Relaxed structures from a DFT study of interstitial O at the intrinsic stacking fault on (111) in Cu (Fm-3m)

They can include metastable forms and reference structures, such as a clean host or a free molecule. Learned potentials proposed many of the starting structures, and made any amorphous part.

A guest at one site (Cu132O), relaxed in r2SCAN:
133
Lattice="7.5852 -4.3793 0 0 8.7586 0 0 0 22.7193" pbc="T T T"
Cu 1.264 -0.73 2.049
Cu 0 1.46 2.049
Cu 6.321 3.649 2.049
Cu 5.055 -2.918 2.053
Cu 3.792 -0.728 2.052
Cu 6.32 -0.731 2.052
Cu 2.531 1.461 2.053
Cu 5.059 1.46 2.052
Cu 1.265 3.648 2.052
Cu 3.793 3.651 2.052
Cu 0 5.837 2.053
Cu 2.527 5.839 2.052
Cu 6.32 -3.649 4.101
Cu 2.528 -1.459 4.106
Cu 5.053 -1.457 4.111
Cu 1.266 0.731 4.101
Cu 3.797 0.732 4.111
Cu 6.321 0.725 4.111
Cu 0 2.919 4.106
Cu 2.532 2.922 4.111
Cu 5.058 2.92 4.106
Cu 1.265 5.105 4.111
Cu 3.789 5.111 4.111
Cu 0 7.297 4.101
Cu 3.784 -2.185 6.172
Cu 6.316 -2.189 6.156
Cu 0 0 6.151
Cu 2.531 0.004 6.156
Cu 5.057 0 6.181
Cu 1.269 2.19 6.156
Cu 3.802 2.195 6.172
Cu 6.323 2.185 6.156
Cu 0 4.369 6.172
Cu 2.528 4.379 6.181
Cu 5.054 4.383 6.156
Cu 1.262 6.564 6.156
Cu 5.033 -2.906 8.206
Cu 1.269 -0.733 8.2
Cu 3.783 -0.719 8.235
Cu 6.316 -0.743 8.235
Cu 0 1.465 8.2
Cu 2.552 1.473 8.206
Cu 5.071 1.462 8.235
Cu 1.269 3.636 8.235
Cu 6.316 3.647 8.2
Cu 3.802 3.66 8.235
Cu 0 5.812 8.206
Cu 2.515 5.842 8.235
Cu 6.205 -3.582 10.2
Cu 1.381 0.797 10.2
Cu 0 7.164 10.2
Cu 2.545 -1.469 10.305
Cu 5.044 -1.442 10.31
Cu 3.814 0.732 10.31
Cu 6.312 0.71 10.31
Cu 0 2.938 10.305
Cu 2.542 2.937 10.31
Cu 5.04 2.91 10.305
Cu 1.273 5.089 10.31
Cu 3.771 5.112 10.31
O 0 0 11.355
Cu 5.04 -2.91 12.406
Cu 3.814 -0.732 12.401
Cu 6.312 -0.71 12.401
Cu 5.044 1.442 12.401
Cu 2.545 1.469 12.406
Cu 3.771 3.647 12.401
Cu 1.273 3.67 12.401
Cu 0 5.82 12.406
Cu 2.542 5.821 12.401
Cu 1.381 -0.797 12.511
Cu 0 1.594 12.511
Cu 6.205 3.582 12.511
Cu 6.316 -3.647 14.511
Cu 2.552 -1.473 14.505
Cu 5.071 -1.462 14.476
Cu 1.269 0.733 14.511
Cu 3.783 0.719 14.476
Cu 6.316 0.743 14.476
Cu 0 2.947 14.505
Cu 2.515 2.917 14.476
Cu 5.033 2.906 14.505
Cu 1.269 5.123 14.476
Cu 3.802 5.098 14.476
Cu 0 7.293 14.511
Cu 3.802 -2.195 16.539
Cu 5.057 0 16.53
Cu 3.784 2.184 16.539
Cu 0 4.39 16.539
Cu 2.528 4.379 16.53
Cu 6.323 -2.185 16.555
Cu 0 0 16.559
Cu 2.531 -0.004 16.555
Cu 1.262 2.194 16.555
Cu 6.316 2.189 16.555
Cu 5.054 4.375 16.555
Cu 1.269 6.568 16.555
Cu 5.058 -2.92 18.605
Cu 1.266 -0.731 18.61
Cu 3.797 -0.732 18.599
Cu 6.321 -0.726 18.599
Cu 0 1.461 18.61
Cu 2.528 1.459 18.605
Cu 5.053 1.457 18.599
Cu 3.789 3.647 18.599
Cu 6.32 3.649 18.61
Cu 1.265 3.654 18.599
Cu 0 5.84 18.605
Cu 2.532 5.837 18.599
Cu 6.321 -3.649 20.662
Cu 2.531 -1.461 20.658
Cu 5.059 -1.46 20.659
Cu 1.264 0.73 20.662
Cu 3.792 0.728 20.659
Cu 6.32 0.731 20.659
Cu 0 2.922 20.658
Cu 2.527 2.92 20.659
Cu 5.055 2.918 20.658
Cu 1.265 5.111 20.659
Cu 3.793 5.107 20.659
Cu 0 7.299 20.662
Cu 3.793 -2.19 22.715
Cu 6.321 -2.189 22.715
Cu 0 0 22.715
Cu 2.529 0 22.715
Cu 5.057 0 22.715
Cu 1.264 2.19 22.715
Cu 3.793 2.19 22.715
Cu 6.321 2.189 22.715
Cu 0 4.379 22.715
Cu 2.528 4.379 22.715
Cu 5.057 4.379 22.715
Cu 1.264 6.569 22.715

A guest at one site (Cu132O), relaxed in r2SCAN:
133
Lattice="7.5852 -4.3793 0 0 8.7586 0 0 0 22.7193" pbc="T T T"
Cu 3.794 -2.19 0.001
Cu 6.322 -2.187 0.006
Cu 0 0.001 0.008
Cu 2.529 -0.001 0.006
Cu 5.057 0.001 0.005
Cu 1.263 2.192 0.006
Cu 3.79 2.189 0.001
Cu 6.319 2.19 0.006
Cu 0 4.382 0.001
Cu 2.528 4.38 0.005
Cu 5.056 4.378 0.006
Cu 1.266 6.57 0.006
Cu 5.057 -2.919 2.058
Cu 1.264 -0.729 2.063
Cu 3.793 -0.732 2.059
Cu 6.323 -0.727 2.059
Cu 0 1.46 2.063
Cu 2.528 1.46 2.058
Cu 5.054 1.461 2.059
Cu 3.792 3.648 2.059
Cu 1.262 3.652 2.059
Cu 6.321 3.65 2.063
Cu 0 5.84 2.058
Cu 2.531 5.84 2.059
Cu 6.32 -3.648 4.117
Cu 2.529 -1.46 4.116
Cu 5.058 -1.46 4.114
Cu 1.265 0.731 4.117
Cu 3.791 0.729 4.114
Cu 6.32 0.732 4.114
Cu 0 2.921 4.116
Cu 2.526 2.92 4.114
Cu 5.056 2.92 4.116
Cu 1.264 5.112 4.114
Cu 3.794 5.109 4.114
Cu 0 7.299 4.117
Cu 3.793 -2.189 6.165
Cu 6.32 -2.188 6.173
Cu 0 0.001 6.171
Cu 2.53 0.001 6.173
Cu 5.057 0.001 6.169
Cu 1.265 2.192 6.173
Cu 3.792 2.19 6.165
Cu 6.32 2.189 6.173
Cu 0 4.38 6.165
Cu 2.528 4.38 6.169
Cu 5.055 4.38 6.173
Cu 1.265 6.568 6.173
Cu 5.052 -2.916 8.225
Cu 1.266 -0.73 8.224
Cu 3.797 -0.732 8.225
Cu 6.321 -0.723 8.225
Cu 0 1.463 8.224
Cu 2.533 1.463 8.225
Cu 5.051 1.458 8.225
Cu 3.787 3.647 8.225
Cu 6.319 3.649 8.224
Cu 1.264 3.656 8.225
Cu 0 5.834 8.225
Cu 2.533 5.837 8.225
Cu 6.316 -3.646 10.268
Cu 2.555 -1.475 10.27
Cu 5.071 -1.461 10.298
Cu 1.269 0.733 10.268
Cu 3.783 0.719 10.298
Cu 6.315 0.744 10.298
Cu 2.514 2.918 10.298
Cu 5.029 2.904 10.27
Cu 0 2.952 10.27
Cu 1.269 5.123 10.298
Cu 3.801 5.098 10.298
Cu 0 7.294 10.268
Cu 1.394 -0.804 12.266
Cu 0 1.61 12.266
Cu 6.191 3.575 12.266
Cu 5.042 -2.91 12.378
Cu 3.82 -0.735 12.383
Cu 6.312 -0.702 12.383
Cu 5.038 1.439 12.383
Cu 2.543 1.469 12.378
Cu 3.765 3.644 12.383
Cu 1.273 3.677 12.383
Cu 0 5.823 12.378
Cu 2.547 5.819 12.383
O 0 0.001 13.369
Cu 2.548 -1.471 14.475
Cu 5.052 -1.445 14.471
Cu 3.807 0.727 14.471
Cu 6.311 0.72 14.471
Cu 0 2.943 14.475
Cu 2.533 2.935 14.471
Cu 5.037 2.909 14.475
Cu 1.274 5.099 14.471
Cu 3.778 5.107 14.471
Cu 6.222 -3.592 14.568
Cu 1.362 0.787 14.568
Cu 0 7.186 14.568
Cu 3.798 -2.192 16.545
Cu 5.057 0.001 16.547
Cu 3.786 2.187 16.545
Cu 0 4.387 16.545
Cu 2.528 4.38 16.547
Cu 6.322 -2.173 16.563
Cu 0 0.001 16.578
Cu 2.542 -0.009 16.563
Cu 1.263 2.207 16.563
Cu 6.306 2.183 16.563
Cu 5.043 4.371 16.563
Cu 1.279 6.562 16.563
Cu 5.056 -2.918 18.613
Cu 1.267 -0.731 18.62
Cu 3.797 -0.733 18.609
Cu 6.322 -0.723 18.609
Cu 0 1.464 18.62
Cu 2.529 1.461 18.613
Cu 5.051 1.458 18.609
Cu 3.788 3.647 18.609
Cu 6.318 3.648 18.62
Cu 1.263 3.656 18.609
Cu 0 5.839 18.613
Cu 2.534 5.837 18.609
Cu 6.321 -3.649 20.673
Cu 2.531 -1.461 20.667
Cu 5.059 -1.458 20.667
Cu 1.264 0.731 20.673
Cu 3.792 0.728 20.667
Cu 6.319 0.732 20.667
Cu 0 2.923 20.667
Cu 2.526 2.921 20.667
Cu 5.054 2.919 20.667
Cu 1.266 5.111 20.667
Cu 3.793 5.108 20.667
Cu 0 7.3 20.673

A guest at one site (Cu132O), relaxed in r2SCAN:
133
Lattice="7.5852 -4.3793 0 0 8.7586 0 0 0 22.7193" pbc="T T T"
Cu 6.321 -2.189 0
Cu 0 0 -0.001
Cu 2.529 0 -0.001
Cu 1.264 2.19 -0.001
Cu 3.793 2.19 0
Cu 1.264 6.569 0
Cu 1.264 -0.729 2.056
Cu 3.794 -0.731 2.055
Cu 6.322 -0.729 2.057
Cu 0 1.46 2.056
Cu 2.528 1.46 2.056
Cu 5.057 1.459 2.057
Cu 7.584 1.461 2.057
Cu 6.319 3.649 2.055
Cu 1.264 3.652 2.055
Cu 3.792 3.651 2.057
Cu 2.53 5.84 2.057
Cu 5.057 5.838 2.057
Cu 6.322 -3.65 4.113
Cu 2.529 -1.458 4.113
Cu 5.059 -1.461 4.115
Cu 1.264 0.73 4.118
Cu 3.792 0.729 4.113
Cu 6.321 0.73 4.117
Cu 0.002 2.92 4.113
Cu 2.527 2.92 4.113
Cu 5.055 2.919 4.115
Cu 1.264 5.112 4.115
Cu 3.793 5.109 4.117
Cu -0.001 7.3 4.113
Cu 3.792 -2.187 6.168
Cu 6.328 -2.193 6.174
Cu 0.001 0.001 6.179
Cu 2.528 0.001 6.179
Cu 5.055 0 6.168
Cu 1.264 2.189 6.179
Cu 3.786 2.186 6.174
Cu 6.322 2.192 6.168
Cu 0.002 4.378 6.168
Cu 2.527 4.378 6.168
Cu 5.059 4.379 6.168
Cu 1.264 6.577 6.174
Cu 5.054 -2.915 8.219
Cu 3.794 -0.73 8.231
Cu 6.316 -0.729 8.219
Cu 5.06 1.464 8.219
Cu 6.32 3.649 8.231
Cu 1.264 3.651 8.231
Cu 3.798 3.65 8.219
Cu 0.002 5.835 8.219
Cu 2.527 5.835 8.219
Cu 1.264 -0.728 8.254
Cu 0.001 1.459 8.254
Cu 2.527 1.459 8.254
Cu 5.062 -1.462 10.298
Cu 7.577 -1.427 10.285
Cu 1.264 0.73 10.305
Cu 3.825 0.721 10.285
Cu 6.321 0.73 10.275
Cu 5.052 2.917 10.298
Cu 7.561 2.896 10.285
Cu 2.537 2.953 10.285
Cu 1.264 5.115 10.298
Cu 3.793 5.109 10.275
Cu 6.289 5.1 10.285
Cu 2.553 7.276 10.285
Cu 7.25 -2.726 12.386
Cu 3.777 -0.72 12.393
Cu 6.231 -0.658 12.392
O 1.264 0.73 12.376
Cu 7.569 1.346 12.392
Cu 5.164 1.503 12.392
Cu 2.863 1.653 12.386
Cu 1.264 3.631 12.393
Cu 3.883 3.721 12.392
Cu 6.337 3.659 12.393
Cu 2.545 5.725 12.392
Cu 4.95 5.882 12.392
Cu 1.264 7.642 12.386
Cu 5.055 -1.458 14.481
Cu 7.573 -1.432 14.49
Cu 1.264 0.73 14.465
Cu 3.823 0.728 14.49
Cu 6.321 0.73 14.501
Cu 2.541 2.947 14.49
Cu 5.059 2.921 14.481
Cu 7.568 2.895 14.49
Cu 1.264 5.107 14.481
Cu 3.793 5.109 14.501
Cu 6.291 5.107 14.49
Cu 2.546 7.274 14.49
Cu 6.32 -2.189 16.543
Cu 0.002 0.001 16.524
Cu 2.527 0.001 16.524
Cu 1.264 2.188 16.524
Cu 3.794 2.19 16.543
Cu 1.264 6.568 16.543
Cu 3.797 -2.19 16.552
Cu 5.06 -0.003 16.552
Cu 6.316 2.189 16.552
Cu 0.002 4.384 16.552
Cu 2.527 4.384 16.552
Cu 5.054 4.376 16.552
Cu 5.059 -2.919 18.604
Cu 1.264 -0.728 18.597
Cu 3.788 -0.727 18.599
Cu 6.322 -0.731 18.604
Cu 0.002 1.459 18.597
Cu 2.527 1.459 18.597
Cu 5.055 1.46 18.604
Cu 1.264 3.644 18.599
Cu 3.792 3.648 18.604
Cu 6.326 3.653 18.599
Cu 0.001 5.841 18.604
Cu 2.527 5.841 18.604
Cu 6.322 -3.648 20.66
Cu 2.528 -1.459 20.66
Cu 5.056 -1.459 20.658
Cu 1.264 0.73 20.659
Cu 3.792 0.731 20.66
Cu 6.321 0.73 20.657
Cu 0 2.919 20.66
Cu 2.529 2.919 20.66
Cu 5.057 2.92 20.658
Cu 1.264 5.109 20.658
Cu 3.793 5.109 20.657
Cu 0.001 7.299 20.66
Cu 3.792 -2.19 22.716
Cu 5.057 0.001 22.716
Cu 7.584 0 22.716
Cu 6.322 2.189 22.716
Cu 2.529 4.38 22.716
Cu 5.056 4.38 22.716

A guest at one site (Cu132O), relaxed in r2SCAN:
133
Lattice="7.5852 -4.3793 0 0 8.7586 0 0 0 22.7193" pbc="T T T"
Cu 5.052 -2.916 2.034
Cu 7.582 -2.919 2.023
Cu 3.793 -0.731 2.031
Cu 6.315 -0.728 2.034
Cu 2.533 1.461 2.023
Cu 5.063 1.463 2.034
Cu 1.265 3.649 2.031
Cu 6.321 3.648 2.031
Cu 3.8 3.651 2.034
Cu 0.002 5.831 2.034
Cu 2.528 5.831 2.034
Cu 1.265 8.023 2.023
Cu 6.306 -3.64 4.079
Cu 5.05 -1.457 4.1
Cu 7.569 -1.453 4.079
Cu 1.265 0.729 4.064
Cu 3.809 0.739 4.079
Cu 6.322 0.729 4.097
Cu 2.546 2.927 4.079
Cu 5.065 2.923 4.1
Cu 1.265 5.1 4.1
Cu 3.793 5.108 4.097
Cu 0.002 7.279 4.079
Cu 2.528 7.279 4.079
Cu 2.642 -0.066 6.072
Cu 1.265 2.318 6.072
Cu 7.473 4.313 6.072
Cu 6.303 -2.18 6.171
Cu 5.077 0 6.177
Cu 7.575 0.015 6.177
Cu 3.812 2.199 6.171
Cu 6.313 2.171 6.177
Cu 2.54 4.395 6.177
Cu 5.038 4.379 6.177
Cu 1.265 6.546 6.171
Cu 3.802 6.55 6.177
O 1.265 0.729 7.225
Cu 3.811 -0.741 8.268
Cu 6.31 -0.712 8.263
Cu 7.575 1.44 8.263
Cu 5.079 1.459 8.263
Cu 6.304 3.638 8.268
Cu 1.265 3.668 8.268
Cu 3.805 3.667 8.263
Cu 2.54 5.819 8.263
Cu 5.036 5.838 8.263
Cu 7.469 -2.853 8.366
Cu 2.646 1.526 8.366
Cu 1.265 7.893 8.366
Cu 5.063 -1.464 10.344
Cu 6.322 0.729 10.349
Cu 5.052 2.915 10.344
Cu 1.265 5.114 10.344
Cu 3.793 5.108 10.349
Cu 2.546 -1.47 10.362
Cu 1.265 0.729 10.373
Cu 3.81 0.719 10.362
Cu 0.001 2.938 10.362
Cu 2.529 2.938 10.362
Cu 7.569 2.909 10.362
Cu 6.305 5.098 10.362
Cu 5.053 -2.916 12.421
Cu 7.582 -2.919 12.418
Cu 3.794 -0.731 12.422
Cu 6.316 -0.73 12.421
Cu 2.533 1.461 12.418
Cu 5.062 1.463 12.421
Cu 1.265 3.649 12.422
Cu 3.799 3.65 12.421
Cu 6.321 3.648 12.422
Cu 0.003 5.832 12.421
Cu 2.527 5.832 12.421
Cu 1.265 8.023 12.418
Cu 6.32 -3.649 14.476
Cu 5.056 -1.46 14.483
Cu 7.584 -1.46 14.476
Cu 1.265 0.729 14.475
Cu 3.795 0.73 14.476
Cu 6.322 0.729 14.48
Cu 2.531 2.919 14.476
Cu 5.059 2.919 14.483
Cu 1.265 5.106 14.483
Cu 3.793 5.108 14.48
Cu 0.001 7.296 14.476
Cu 2.529 7.296 14.476
Cu 6.32 -2.19 16.532
Cu 2.529 -0.001 16.529
Cu 5.056 0 16.534
Cu 1.265 2.189 16.529
Cu 3.795 2.189 16.532
Cu 6.324 2.189 16.534
Cu 0 4.376 16.534
Cu 2.53 4.376 16.534
Cu 5.059 4.38 16.534
Cu 1.265 6.566 16.532
Cu 3.791 6.568 16.534
Cu 0 8.757 16.529
Cu 5.057 -2.918 18.588
Cu 1.265 -0.731 18.583
Cu 3.793 -0.731 18.587
Cu 6.319 -0.731 18.588
Cu 0.001 1.459 18.583
Cu 2.529 1.459 18.583
Cu 5.058 1.461 18.588
Cu 1.265 3.648 18.587
Cu 3.796 3.648 18.588
Cu 6.322 3.648 18.587
Cu 0.002 5.836 18.588
Cu 2.528 5.836 18.588
Cu 6.321 -3.649 20.639
Cu 5.055 -1.46 20.645
Cu 7.584 -1.461 20.639
Cu 1.265 0.729 20.637
Cu 3.794 0.73 20.639
Cu 6.322 0.729 20.641
Cu 2.531 2.918 20.639
Cu 5.06 2.92 20.645
Cu 1.265 5.106 20.645
Cu 3.793 5.108 20.641
Cu 0.002 7.296 20.639
Cu 2.528 7.296 20.639
Cu 6.319 -2.189 22.697
Cu 0.001 -0.001 22.691
Cu 2.529 -0.001 22.691
Cu 5.057 0.001 22.697
Cu 7.584 -0.003 22.697
Cu 1.265 2.188 22.691
Cu 3.796 2.19 22.697
Cu 6.324 2.188 22.697
Cu 2.531 4.376 22.697
Cu 5.058 4.381 22.697
Cu 1.265 6.565 22.697
Cu 3.791 6.567 22.697

A guest at one site (Cu132O), relaxed in r2SCAN:
133
Lattice="7.5852 -4.3793 0 0 8.7586 0 0 0 22.7193" pbc="T T T"
O 1.264 0.729 1.028
Cu 3.811 -0.741 2.077
Cu 6.311 -0.713 2.072
Cu 7.575 1.442 2.072
Cu 5.077 1.458 2.072
Cu 6.303 3.638 2.077
Cu 1.264 3.67 2.077
Cu 3.802 3.666 2.072
Cu 2.539 5.821 2.072
Cu 5.037 5.838 2.072
Cu 7.472 -2.855 2.177
Cu 2.642 1.524 2.177
Cu 1.264 7.897 2.177
Cu 5.064 -1.465 4.148
Cu 5.05 2.915 4.148
Cu 1.264 5.116 4.148
Cu 2.545 -1.469 4.17
Cu 1.264 0.729 4.184
Cu 3.808 0.719 4.17
Cu 6.321 0.729 4.152
Cu 0.001 2.937 4.17
Cu 2.527 2.937 4.17
Cu 7.569 2.91 4.17
Cu 3.793 5.108 4.152
Cu 6.306 5.098 4.17
Cu 3.799 -2.193 6.214
Cu 6.321 -2.19 6.217
Cu 2.532 -0.003 6.224
Cu 5.062 -0.005 6.214
Cu 1.264 2.193 6.224
Cu 3.793 2.189 6.217
Cu 6.315 2.186 6.214
Cu 0.001 4.385 6.214
Cu 2.528 4.385 6.214
Cu 5.052 4.374 6.214
Cu 7.582 4.376 6.224
Cu 1.264 6.567 6.217
Cu 1.264 -0.731 8.275
Cu 3.795 -0.732 8.27
Cu 6.323 -0.73 8.27
Cu 0 1.459 8.275
Cu 2.528 1.459 8.275
Cu 5.056 1.457 8.27
Cu 7.584 1.46 8.27
Cu 3.791 3.649 8.27
Cu 6.319 3.647 8.27
Cu 1.264 3.651 8.27
Cu 2.53 5.84 8.27
Cu 5.057 5.836 8.27
Cu 2.53 -1.461 10.33
Cu 5.058 -1.461 10.326
Cu 1.264 0.729 10.331
Cu 3.794 0.728 10.33
Cu 6.321 0.729 10.33
Cu 0 2.92 10.33
Cu 2.528 2.92 10.33
Cu 5.056 2.918 10.326
Cu 7.584 2.918 10.33
Cu 1.264 5.11 10.326
Cu 3.793 5.108 10.33
Cu 6.32 5.107 10.33
Cu 5.056 -2.918 12.394
Cu 3.793 -0.731 12.394
Cu 6.319 -0.731 12.394
Cu 0 1.459 12.391
Cu 2.529 1.459 12.391
Cu 5.058 1.461 12.394
Cu 1.264 3.649 12.394
Cu 3.795 3.648 12.394
Cu 6.321 3.648 12.394
Cu 0.001 5.836 12.394
Cu 2.527 5.836 12.394
Cu 1.264 8.027 12.391
Cu 6.32 -3.649 14.449
Cu 7.584 -1.461 14.449
Cu 1.264 0.729 14.448
Cu 3.794 0.73 14.449
Cu 2.53 2.919 14.449
Cu 0.001 7.296 14.449
Cu 2.528 7.296 14.449
Cu 5.055 -1.46 14.454
Cu 6.321 0.729 14.451
Cu 5.059 2.92 14.454
Cu 1.264 5.106 14.454
Cu 3.793 5.108 14.451
Cu 6.319 -2.189 16.505
Cu 0 -0.001 16.5
Cu 2.528 -0.001 16.5
Cu 5.056 0.001 16.506
Cu 7.584 -0.003 16.506
Cu 1.264 2.189 16.5
Cu 3.795 2.19 16.505
Cu 6.323 2.188 16.506
Cu 2.53 4.377 16.506
Cu 5.058 4.381 16.506
Cu 1.264 6.565 16.505
Cu 3.79 6.568 16.506
Cu 5.052 -2.916 18.562
Cu 7.582 -2.918 18.551
Cu 3.793 -0.731 18.559
Cu 6.315 -0.728 18.562
Cu 2.532 1.461 18.551
Cu 5.062 1.463 18.562
Cu 1.264 3.649 18.559
Cu 6.321 3.648 18.559
Cu 3.799 3.651 18.562
Cu 0.001 5.831 18.562
Cu 2.527 5.831 18.562
Cu 1.264 8.024 18.551
Cu 6.306 -3.64 20.606
Cu 5.05 -1.457 20.628
Cu 7.569 -1.452 20.606
Cu 1.264 0.729 20.592
Cu 3.808 0.739 20.606
Cu 6.321 0.729 20.624
Cu 2.545 2.927 20.606
Cu 5.064 2.923 20.628
Cu 1.264 5.1 20.628
Cu 3.793 5.108 20.624
Cu 0.001 7.279 20.606
Cu 2.527 7.279 20.606
Cu 2.642 -0.067 22.599
Cu 1.264 2.32 22.599
Cu 7.471 4.313 22.599
Cu 6.303 -2.18 22.699
Cu 5.077 0 22.704
Cu 7.575 0.016 22.704
Cu 3.811 2.199 22.699
Cu 6.311 2.171 22.704
Cu 2.539 4.396 22.704
Cu 5.037 4.379 22.704
Cu 1.264 6.547 22.699
Cu 3.803 6.55 22.704

A guest at one site (Cu132O), relaxed in r2SCAN:
133
Lattice="7.5852 -4.3793 0 0 8.7586 0 0 0 22.7193" pbc="T T T"
O 2.528 1.459 0.569
Cu 5.057 -2.92 2.079
Cu 7.557 -2.918 2.09
Cu 3.805 -0.756 2.09
Cu 6.316 -0.728 2.068
Cu 5.085 1.461 2.09
Cu 1.249 3.672 2.09
Cu 3.808 3.672 2.09
Cu 6.326 3.651 2.068
Cu 0 5.838 2.079
Cu 2.528 5.833 2.068
Cu 1.252 8.003 2.09
Cu 2.528 1.459 2.413
Cu 5.072 -1.467 4.149
Cu 2.528 -1.449 4.144
Cu 6.334 0.719 4.149
Cu 0.01 2.913 4.144
Cu 5.046 2.913 4.144
Cu 7.57 2.912 4.149
Cu 1.266 5.125 4.149
Cu 3.791 5.125 4.149
Cu 6.308 5.099 4.149
Cu 1.222 0.705 4.23
Cu 3.835 0.705 4.23
Cu 2.528 2.968 4.23
Cu 3.795 -2.18 6.207
Cu 6.328 -2.197 6.207
Cu 2.528 -0.005 6.243
Cu 5.076 -0.012 6.235
Cu 1.261 2.191 6.243
Cu 3.796 2.191 6.243
Cu 6.313 2.182 6.207
Cu 0.01 4.375 6.207
Cu 2.528 4.401 6.235
Cu 5.047 4.375 6.207
Cu 7.566 4.367 6.235
Cu 1.262 6.578 6.207
Cu 5.057 -2.92 8.261
Cu 7.582 -2.924 8.277
Cu 3.797 -0.731 8.277
Cu 6.331 -0.737 8.273
Cu 2.528 1.459 8.285
Cu 5.06 1.455 8.277
Cu 6.311 3.643 8.273
Cu 1.266 3.653 8.277
Cu 3.791 3.653 8.277
Cu 0 5.838 8.261
Cu 2.528 5.85 8.273
Cu 1.26 8.027 8.277
Cu 2.528 -1.458 10.332
Cu 5.058 -1.462 10.328
Cu 1.262 0.728 10.334
Cu 3.794 0.728 10.334
Cu 6.323 0.729 10.328
Cu 0.002 2.918 10.332
Cu 2.528 2.921 10.334
Cu 5.055 2.918 10.332
Cu 7.584 2.917 10.328
Cu 1.263 5.11 10.328
Cu 3.793 5.11 10.328
Cu 6.319 5.108 10.328
Cu 5.057 -2.92 12.393
Cu 7.583 -2.92 12.393
Cu 3.794 -0.732 12.393
Cu 6.32 -0.73 12.39
Cu 2.528 1.459 12.39
Cu 5.058 1.459 12.393
Cu 6.322 3.649 12.39
Cu 1.263 3.65 12.393
Cu 3.793 3.65 12.393
Cu 0 5.838 12.393
Cu 2.528 5.838 12.39
Cu 1.263 8.027 12.393
Cu 6.322 -3.649 14.449
Cu 5.055 -1.46 14.449
Cu 7.583 -1.459 14.448
Cu 1.265 0.73 14.444
Cu 3.792 0.73 14.444
Cu 6.32 0.73 14.449
Cu 2.528 2.918 14.444
Cu 5.059 2.92 14.448
Cu 1.264 5.107 14.449
Cu 3.793 5.107 14.449
Cu 0.001 7.298 14.449
Cu 2.528 7.296 14.448
Cu 6.317 -2.189 16.503
Cu 0.004 0.002 16.496
Cu 2.528 -0.002 16.494
Cu 5.053 0.002 16.496
Cu 7.582 0.002 16.503
Cu 1.263 2.189 16.494
Cu 3.793 2.189 16.494
Cu 6.325 2.19 16.503
Cu 2.528 4.374 16.496
Cu 5.06 4.381 16.503
Cu 1.264 6.564 16.503
Cu 3.793 6.564 16.503
Cu 7.581 -2.914 18.545
Cu 3.789 -0.737 18.545
Cu 2.528 1.459 18.545
Cu 5.061 1.466 18.545
Cu 1.256 3.649 18.545
Cu 3.8 3.649 18.545
Cu 1.268 8.021 18.545
Cu 5.057 -2.92 18.574
Cu 6.301 -0.719 18.551
Cu 6.341 3.66 18.551
Cu 0 5.838 18.574
Cu 2.528 5.815 18.551
Cu 6.338 -3.63 20.63
Cu 5.031 -1.456 20.63
Cu 7.536 -1.432 20.57
Cu 1.256 0.725 20.583
Cu 3.8 0.725 20.583
Cu 6.304 0.749 20.63
Cu 2.528 2.928 20.583
Cu 5.106 2.947 20.57
Cu 1.255 5.084 20.63
Cu 3.801 5.084 20.63
Cu 2.528 7.241 20.57
Cu 0.025 7.303 20.63
Cu 2.528 -0.255 22.587
Cu 1.044 2.316 22.587
Cu 4.013 2.316 22.587
Cu 6.265 -2.172 22.708
Cu 5.059 -0.002 22.7
Cu 7.542 0.039 22.708
Cu 6.377 2.207 22.708
Cu 2.528 4.381 22.7
Cu 5.1 4.418 22.708
Cu 7.583 4.377 22.7
Cu 1.252 6.511 22.708
Cu 3.805 6.511 22.708
